Relaxed surfaces of PbGe12Si11O48 (C2)

Miller indices refer to the conventional cell with roughly a = 17.3 Å, b = 9.9 Å, c = 11.2 Å, beta = 90.1°. A slab's termination, or an adsorbate's site, needn't be the most stable one. Unless it was free, the lattice is the bulk crystal's, which may come from another functional.

A (20-1) slab (24 Ge, 96 O, 2 Pb and 22 Si atoms), relaxed in r2SCAN with the first 69 atoms held:
144
Lattice="9.8603 0 0 4.9302 14.1167 0 0 0 28.8685" pbc="T T F"
O 8.608 10.138 11.413
O 6.154 2.901 11.456
O 3.649 9.976 11.473
O 9.142 1.312 12.186
Si 8.525 5.373 12.308
O 6.589 8.382 12.286
Ge 6.07 12.428 12.278
Ge 11.018 12.443 12.313
O 11.61 8.444 12.439
O 4.151 1.286 12.459
Si 3.655 5.298 12.485
Ge 10.098 2.7 12.658
O 9.404 6.693 12.657
O 14.285 12.773 12.683
O 7.013 13.834 12.675
O 11.951 13.874 12.693
O 2.091 5.581 12.824
O 7.013 5.62 12.842
O 4.424 6.682 12.834
Ge 7.591 9.727 12.759
Si 12.549 9.727 12.759
Ge 5.167 2.638 12.859
O 9.404 12.761 12.86
Si 8.585 0.04 13.032
O 9.081 4.052 13.058
O 11.61 11.01 13.078
Ge 6.07 7.027 13.24
Ge 11.018 7.012 13.204
O 6.589 11.073 13.232
Si 8.525 14.081 13.209
O 4.212 4.026 13.332
O 3.649 9.478 14.045
O 1.224 2.436 14.061
O 8.608 9.317 14.105
O 6.168 2.295 14.243
O 8.861 0.447 14.577
O 3.641 0.228 14.807
O 11.037 7.337 14.913
O 6.145 7.416 14.934
O 11.493 12.546 15.601
Si 1.105 2.715 15.66
Si 6.032 2.756 15.804
O 4.204 5.834 15.769
O 9.14 5.766 15.809
Ge 3.579 9.749 15.762
Ge 8.486 9.681 15.806
O 6.566 12.711 15.915
O 1.943 4.061 16.042
O 9.432 2.957 16.15
O 6.881 4.122 16.057
Ge 2.62 0 16.184
Pb 7.72 0 16.184
O 4.484 3.018 16.191
Si 10.085 7.029 16.186
Si 5.155 7.088 16.183
O 9.414 11.099 16.178
O 4.501 11.16 16.219
O 11.811 9.995 16.312
O 6.873 10.056 16.327
O 1.636 1.406 16.453
Ge 3.556 4.435 16.562
Ge 8.509 4.368 16.607
O 9.134 8.282 16.6
O 4.21 8.351 16.559
Si 10.962 11.36 16.565
Si 6.036 11.402 16.709
O 6.563 1.57 16.768
O 11.076 6.701 17.435
O 6.107 6.78 17.456
O 11.644 6.905 8.099
O 6.844 6.712 8.36
O 14.478 13.646 8.355
O 9.618 13.658 8.411
O 1.623 3.717 8.749
O 8.944 11.154 8.943
O 4.059 11.106 8.976
O 6.398 3.975 9.092
O 9.416 8.345 9.093
Si 10.967 7.889 9.25
O 4.489 8.251 9.174
Ge 8.55 0.689 9.328
O 2.013 1.164 9.264
O 6.942 1.358 9.296
Ge 3.667 0.665 9.38
O 9.464 2.159 9.405
Si 6.038 7.777 9.37
O 11.782 9.293 9.36
O 4.498 2.185 9.53
Pb 2.335 5.449 9.532
O 6.836 9.185 9.465
Si 4.586 12.513 9.584
Si 9.545 12.503 9.618
Si 1.164 2.482 9.69
Ge 7.003 5.49 9.679
Ge 8.487 9.673 9.724
Ge 3.57 9.637 9.757
Si 6.037 2.584 9.856
O 13.361 13.432 10.444
O 11.077 6.875 10.537
O 5.9 12.206 10.518
O 8.517 13.43 10.524
O 5.997 6.646 10.582
O 10.837 12.175 10.562
O 8.426 5.168 10.665
O 3.781 4.889 10.893
O 1.285 2.946 11.265
O 8.651 13.782 17.473
O 14.026 14.11 17.714
O 10.967 11.725 18.181
O 3.486 4.616 18.314
O 8.542 4.83 18.261
O 5.98 11.622 18.347
O 3.677 10.004 18.416
O 8.589 10.19 18.36
O 10.899 3.085 18.499
Ge 6.19 1.791 18.818
O 6.425 3.451 18.859
Si 3.641 0.064 19.045
Ge 11.01 7.148 19.142
O 4.573 1.395 19.204
Ge 6.185 7.127 19.181
Si 8.702 0.019 19.302
Ge 9.608 11.339 19.262
O 7.124 0.465 19.364
Ge 2.112 4.227 19.36
Ge 4.601 11.186 19.359
O 2.155 0.448 19.481
O 9.393 7.675 19.452
Si 7.658 4.401 19.593
O 4.526 7.516 19.563
Si 3.688 8.892 19.648
Si 8.587 9.065 19.578
O 7.046 8.579 19.71
Ge 1.185 1.883 19.8
O 12.003 8.432 19.791
O 13.719 12.646 19.925
O 9.091 12.886 19.869
O 6.793 5.749 20.007
O 11.377 5.707 20.031
O 9.574 1.051 20.169
O 9.429 10.127 20.578
O 2.22 3.028 20.697
O 8.434 3.621 20.67
O 4.453 9.976 20.673

A (100) slab (24 Ge, 96 O, 2 Pb and 22 Si atoms), relaxed in r2SCAN with the first 76 atoms held:
144
Lattice="9.8603 0 0 0 11.136 0 0 0 31.9876" pbc="T T F"
Si 2.688 5.561 11.651
Ge 7.591 5.561 11.651
Pb 2.79 11.129 11.651
Ge 7.551 11.129 11.651
O 6.589 4.209 12.106
O 1.75 4.352 12.189
O 1.633 9.532 12.158
O 6.566 9.855 12.304
O 3.649 6.156 12.818
O 8.572 0.66 12.877
O 8.608 6.065 12.965
O 3.931 0.63 13.193
O 9.404 3.107 13.438
O 9.414 8.746 13.503
O 4.501 8.819 13.498
O 4.424 3.206 13.584
Si 1.101 9.19 13.647
Ge 1.158 3.694 13.673
Ge 6.07 3.728 13.692
Si 6.036 9.311 13.735
Si 8.525 1.851 13.975
Ge 3.579 7.425 14.005
Ge 8.486 7.4 14.082
Si 3.655 1.901 14.161
O 7.013 2.374 14.244
O 2.091 2.332 14.254
O 1.951 7.958 14.288
O 6.873 8.015 14.262
O 1.238 10.514 14.593
O 1.177 5.002 14.82
O 6.145 5.077 14.788
O 6.154 10.514 14.824
O 9.081 1.271 15.379
O 4.21 6.814 15.494
O 4.212 1.419 15.61
O 9.134 6.785 15.568
Ge 0.237 11.095 15.895
Si 0.225 5.542 16.013
Si 5.155 5.587 15.975
Ge 5.167 0.034 16.092
O 4.204 4.344 16.419
O 9.142 9.71 16.377
O 9.14 4.315 16.493
O 4.151 9.858 16.608
O 1.224 0.615 17.164
O 1.215 6.052 17.2
O 6.107 6.127 17.167
O 6.168 0.615 17.394
O 1.943 3.114 17.725
O 6.881 3.171 17.7
O 2.083 8.754 17.744
O 7.021 8.796 17.734
Si 8.585 9.228 17.827
Ge 3.556 3.729 17.906
Ge 8.509 3.703 17.982
Si 3.595 9.278 18.013
Si 1.105 1.818 18.253
Si 6.032 1.939 18.34
Ge 1.14 7.401 18.296
Ge 6.088 7.435 18.314
O 9.355 7.923 18.403
O 9.432 2.31 18.49
O 4.484 2.383 18.485
O 4.474 8.022 18.55
O 8.861 10.499 18.794
O 3.678 5.064 19.023
O 3.641 10.468 19.11
O 8.579 4.973 19.169
O 1.636 1.274 19.684
O 6.563 1.597 19.83
O 6.68 6.776 19.799
O 1.659 6.92 19.882
Ge 2.62 0 20.336
Pb 7.72 0 20.336
Ge 2.661 5.568 20.336
Si 7.619 5.568 20.336
O 3.062 4.3 7.821
O 4.555 9.389 7.832
O 7.851 9.842 7.85
O 0.048 3.93 7.967
Ge 6.117 10.04 8.222
O 5.943 0.6 8.382
Si 1.538 4.414 8.488
O 1.363 6.029 8.562
O 7.305 2.852 8.713
O 5.661 5.494 8.752
O 2.065 8.813 8.977
Ge 4.31 4.336 9.078
Si 3.647 9.089 9.228
Ge 8.799 3.514 9.302
O 6.667 8.462 9.317
Si 8.273 9.101 9.294
Si 6.218 1.857 9.395
O 9.375 7.956 9.394
O 4.853 2.733 9.459
Ge 1.196 7.409 9.586
O 1.969 0.698 9.683
O 4.111 7.597 9.716
O 1.759 3.441 9.769
Ge 5.685 6.941 9.754
O 9.461 2.138 10.14
Si 1.232 1.973 10.349
O 8.524 4.998 10.253
O 4.14 10.16 10.303
O 8.434 10.234 10.416
O 3.761 5.076 10.55
O 6.612 1.246 10.85
O 1.673 6.762 11.129
O 6.493 6.846 11.274
O 1.532 1.729 11.909
O 6.462 9.399 20.078
O 1.563 4.282 20.714
O 6.604 4.367 20.859
O 1.682 9.883 21.138
O 8.691 6.052 21.438
O 3.503 0.895 21.572
Si 6.163 9.156 21.639
O 9.07 0.969 21.685
O 3.594 6.131 21.735
O 4.53 8.99 21.848
Ge 0.755 4.188 22.233
O 6.689 7.687 22.219
O 9.041 3.532 22.272
O 6.9 10.43 22.304
Ge 6.126 3.72 22.402
O 9.783 8.396 22.529
O 4.445 3.172 22.594
Si 1.288 9.271 22.593
Si 3.342 2.028 22.693
O 1.737 2.667 22.67
Ge 3.869 7.615 22.686
Si 8.577 2.04 22.76
Ge 9.24 6.792 22.91
O 6.995 2.316 23.011
O 0.731 5.635 23.236
O 2.375 8.276 23.275
O 6.293 5.1 23.425
Si 6.469 6.715 23.499
O 1.012 10.528 23.606
Ge 1.187 1.089 23.766
O 4.978 7.199 24.02
O 2.921 1.287 24.138
O 9.485 1.74 24.155
O 7.992 6.829 24.166

A (111) slab (24 Ge, 96 O, 2 Pb and 22 Si atoms), relaxed in r2SCAN with the first 64 atoms held:
144
Lattice="9.987 0 0 4.8594 14.0578 0 0 0 28.6464" pbc="T T F"
O 14.027 13.919 12.135
Ge 8.613 3.74 12.239
Ge 3.574 3.843 12.167
O 6.683 6.736 12.198
O 11.57 6.795 12.234
Si 5.97 10.836 12.214
Si 10.98 10.847 12.236
O 9.075 13.912 12.244
O 4.627 5.178 12.521
O 9.562 5.164 12.541
O 6.9 12.129 12.515
O 11.863 12.176 12.522
Si 10.143 1.096 12.553
Si 5.115 1.154 12.615
Ge 7.579 8.177 12.612
Ge 12.515 8.202 12.626
O 7.022 4.117 12.822
O 2.003 4.198 12.797
O 4.481 11.148 12.781
O 9.472 11.128 12.754
O 4.137 2.403 12.943
Si 6.132 5.461 13.048
O 6.511 9.504 12.969
Ge 13.469 12.548 13.043
O 9.252 2.357 13.084
Si 11.058 5.497 13.062
O 11.523 9.561 13.072
Ge 8.483 12.519 13.09
O 1.188 0.637 13.711
O 6.062 0.897 13.902
O 3.65 7.831 13.898
O 8.562 7.879 14.003
O 6.177 5.885 14.622
O 11.09 5.864 14.644
O 13.454 13.01 14.727
O 8.526 12.928 14.791
Ge 6.008 1.242 15.604
O 9.123 4.143 15.607
O 4.263 4.185 15.63
Ge 3.55 8.233 15.591
Si 8.512 8.206 15.59
O 6.793 11.199 15.603
O 11.619 11.344 15.571
Pb 1.056 1.136 15.68
O 9.367 9.562 15.868
O 4.439 9.7 15.904
O 6.897 2.702 15.98
Ge 10.088 5.543 16.022
Ge 5.224 5.571 16.038
Si 12.49 12.657 15.992
O 4.381 1.562 16.138
O 2.067 2.863 16.056
O 6.991 8.441 16.119
O 11.892 8.488 16.086
Si 7.673 12.468 16.095
O 9.139 1.499 16.251
O 9.08 6.914 16.384
Ge 10.98 9.946 16.378
O 11.484 13.875 16.38
Si 8.433 2.943 16.457
Si 3.624 2.968 16.481
O 4.19 6.899 16.499
Ge 6.074 9.88 16.46
O 6.694 13.62 16.682
O 3.945 4.417 8.148
O 7.433 4.774 8.206
O 4.513 12.269 8.186
O 1.853 2.587 8.663
O 6.908 2.322 8.832
Pb 5.685 5.819 8.836
O 9.067 9.198 8.809
O 3.87 9.606 8.88
Ge 10.263 10.615 9
O 12.065 13.664 9.023
O 4.631 0.629 9.111
Si 2.817 3.876 9.12
O 4.015 6.928 9.141
O 9.523 0.723 9.151
O 6.866 7.605 9.194
Si 13.651 13.321 9.168
O 11.769 8.021 9.365
Si 7.315 3.756 9.491
O 11.622 5.005 9.546
Ge 4.605 11.045 9.505
O 6.865 13.843 9.479
Ge 6.283 0.954 9.635
Ge 1.118 1.312 9.596
O 9.288 6.632 9.611
Si 8.338 8.053 9.649
Ge 10.965 6.548 9.665
Si 3.398 8.287 9.672
Ge 8.498 13.401 9.66
O 8.834 11.793 9.844
O 6.117 4.436 10.356
O 13.651 12.229 10.416
O 3.435 3.367 10.529
O 8.595 3.489 10.499
O 5.913 10.607 10.579
O 11.001 10.406 10.697
O 8.508 8.525 11.216
O 1.038 1.64 11.299
O 3.555 8.521 11.265
O 6.141 1.309 11.35
O 11.213 5.403 17.346
O 8.705 12.178 17.323
O 13.498 12.421 17.25
O 6.316 5.399 17.392
O 1.225 1.539 18.15
O 3.6 3.165 18.132
O 8.496 3.351 18.052
O 10.845 10.187 18.14
O 3.523 8.86 18.213
O 5.872 10.143 18.204
O 8.528 8.879 18.266
O 6.358 1.601 18.509
Si 11.106 5.645 18.952
Si 6.145 5.697 18.991
Ge 8.561 12.618 19.017
Ge 13.53 12.718 18.971
Ge 2.171 2.758 19.08
Si 4.547 9.817 19.109
Si 9.599 9.808 19.127
Ge 7.303 2.898 19.243
O 9.567 6.022 19.291
O 4.595 6.058 19.277
Si 1.249 0.42 19.396
Ge 3.65 7.506 19.365
Ge 8.677 7.512 19.395
O 6.933 13.085 19.385
O 11.925 13.154 19.441
O 12.041 6.843 19.524
Si 6.154 0.412 19.612
O 7.056 6.914 19.567
O 9.482 13.983 19.576
O 14.558 13.998 19.562
O 1.471 4.226 19.668
O 3.961 11.202 19.7
O 6.474 4.318 19.775
O 9.023 11.157 19.825
O 4.603 8.692 20.337
O 9.723 8.653 20.324
O 2.022 1.528 20.379
O 7.77 1.97 20.715
O 6.508 1.239 21.025

A (201) slab (24 Ge, 96 O, 2 Pb and 22 Si atoms), relaxed in r2SCAN with the first 55 atoms held:
144
Lattice="9.8603 0 0 -4.9302 14.1283 0 0 0 28.0282" pbc="T T F"
O -0.446 13.387 11.433
Ge 5.167 2.582 11.876
Ge -2.269 9.737 11.931
Si 2.688 9.737 11.931
Ge 0.237 2.763 11.985
O -0.446 6.086 12.428
O 6.154 3.879 12.473
O 4.501 6.031 12.477
O 3.649 10.923 12.485
O 1.951 13.248 12.537
O -2.987 13.278 12.481
Si 6.036 5.498 12.593
Si 1.101 5.647 12.587
Ge 3.579 12.655 12.641
O 1.238 4.021 12.655
O -1.252 10.942 12.657
Ge -1.375 12.681 12.717
O 4.212 1.786 13.108
O 6.589 8.95 13.12
O 1.75 9.114 13.097
O 9.081 2.045 13.199
O 1.633 6.293 13.972
O 6.566 5.948 14.056
O 4.21 13.088 14.192
O -0.726 13.111 14.268
Si 3.655 2.297 14.547
O 3.931 3.895 14.529
O 2.091 1.9 14.739
Si 8.525 2.451 14.663
Ge 1.158 9.507 14.673
Ge 6.07 9.546 14.667
O -3.715 11.284 14.702
O 7.013 1.873 14.773
O -1.289 4.065 14.797
O -0.457 8.899 14.848
O 1.177 11.244 14.774
O 4.424 9.068 14.903
Si 5.155 12.415 15.324
Pb 2.79 5.345 15.354
Ge 7.551 5.345 15.354
Si 0.225 12.403 15.383
O 4.424 1.622 15.804
O -0.457 1.791 15.859
O -1.289 6.625 15.91
O -2.847 8.817 15.934
O -3.753 13.574 15.933
Ge 6.07 1.145 16.04
Ge 1.158 1.183 16.034
Si -1.335 8.239 16.044
O 2.091 8.79 15.968
O 1.215 13.535 16.005
O 3.931 6.795 16.178
Si 3.655 8.393 16.16
O 4.204 11.708 16.439
O -0.72 11.731 16.516
Pb 9.01 0.752 6.965
O 1.376 0.488 7.181
O -1.229 7.848 7.555
O 1.021 6.091 7.727
O 3.588 12.966 7.781
O 4.471 8.667 7.894
O 6.019 6.28 7.992
O -3.332 10.821 8.148
O -0.772 3.888 8.211
O 4.181 3.893 8.228
Si 0.037 7.362 8.244
O 1.747 11.115 8.224
Ge 2.313 0.037 8.511
O -1.598 12.718 8.638
Ge 0.549 4.821 8.785
Ge 5.504 4.827 8.807
Si 5.247 7.525 8.751
O 1.138 8.36 8.921
Ge 5.188 10.023 8.912
Si 2.838 12.151 8.883
O 3.252 1.484 9.031
O 8.187 1.552 8.956
O -0.787 10.366 9.249
Si -2.116 11.255 9.168
Si 3.27 3.044 9.343
Ge 0.899 10.043 9.278
Si 8.229 3.055 9.359
O 1.811 3.798 9.418
O 6.752 3.856 9.466
O 3.979 11.082 9.586
O -0.434 6.256 9.673
O 4.355 6.383 9.697
O 5.938 8.565 9.799
O -3.609 13.634 9.844
O 1.94 13.044 9.973
O -2.878 10.849 10.636
O 4.079 3.381 10.732
O -0.811 3.466 10.752
O 1.6 10.277 10.867
O 6.097 1.294 11.138
Ge -1.356 6.763 11.131
O -1.258 8.478 11.246
Si 1.154 13.764 11.207
O 1.96 6.2 11.307
O 6.877 6.153 11.338
Ge 3.572 6.825 11.256
O 3.623 8.541 11.34
Si -3.873 14.035 11.35
O 1.299 1.521 11.46
O 4.442 13.631 11.531
O 6.476 4.851 16.653
O 2.198 3.841 16.757
O 1.083 6.258 17.525
O -0.7 8.6 17.501
O 4.25 8.98 17.539
O 6.704 1.85 17.601
O 1.47 1.382 17.723
O -3.044 11.373 17.728
O -0.693 4.075 17.966
Ge -1.491 12.128 18.018
Ge 3.544 12.166 17.953
O -1.299 13.858 18.048
O 3.403 13.879 17.973
Si 5.798 5.341 18.108
O 2.043 11.243 18.119
O 4.294 4.744 18.233
Ge 2.924 3.684 18.374
O 5.977 6.908 18.371
Ge 0.339 7.588 18.481
Ge 7.746 3.226 18.558
Si 0.421 5.107 18.587
Si 2.565 0.729 18.732
Si 0.898 10.455 18.814
Ge 7.196 0.559 19.071
Ge 4.939 8.255 19.063
O -0.481 11.131 19.127
O 3.327 2.127 19.153
O 6.672 4.418 19.163
O 1.161 8.952 19.249
Si -3.793 11.165 19.17
O 4.556 11.712 19.277
O 1.604 4.32 19.354
O -0.296 6.304 19.509
O 6.121 9.616 19.562
O 8.107 1.967 19.691
O -3.275 13.814 19.744
O 1.144 13.731 19.787
O -2.737 12.429 19.931
O 3.811 7.776 20.16
